Relaxed crystal structures

NbO2 (P21/c), relaxed in HSE06:
{"group": "P2_1/c", "cell": {"a": 5.938, "b": 4.842, "c": 5.698, "beta": 121.67}, "sites": [["Nb", "4e", 0.2319, 0.9783, 0.0195], ["O", "4e", 0.1181, 0.2262, 0.2208], ["O", "4e", 0.4021, 0.7013, 0.299]]}

CaNbO4 (P21/c), relaxed in HSE06:
{"group": "P2_1/c", "cell": {"a": 10.336, "b": 5.685, "c": 5.644, "beta": 97.4}, "sites": [["Ca", "4e", 0.378, 0.5253, 0.2519], ["Nb", "4e", 0.2217, 0.0002, 0.2138], ["O", "4e", 0.0395, 0.0247, 0.1014], ["O", "4e", 0.4072, 0.9379, 0.2], ["O", "4e", 0.2564, 0.2416, 0.4478], ["O", "4e", 0.2187, 0.7577, 0.4356]]}

TaNbO4 (C2/m), relaxed in HSEsol:
{"group": "C2/m", "cell": {"a": 13.057, "b": 3.856, "c": 6.8, "beta": 112.24}, "sites": [["Ta", "4i", 0.1947, 0, 0.2682], ["Nb", "4i", 0.0878, 0, 0.6549], ["O", "4i", 0.0654, 0, 0.3325], ["O", "4i", 0.1385, 0, 0.9869], ["O", "4i", 0.2671, 0, 0.6543], ["O", "4i", 0.3597, 0, 0.3321]]}

TaNbO4 (P21), relaxed in HSEsol:
{"group": "P2_1", "cell": {"a": 5.921, "b": 4.811, "c": 5.651, "beta": 121.69}, "sites": [["Ta", "2a", 0.2339, 0.985, 0.7668], ["Nb", "2a", 0.7697, 0.0276, 0.7367], ["O", "2a", 0.1331, 0.2328, 0.9747], ["O", "2a", 0.8891, 0.7773, 0.532], ["O", "2a", 0.4101, 0.706, 0.0522], ["O", "2a", 0.6018, 0.309, 0.4538]]}
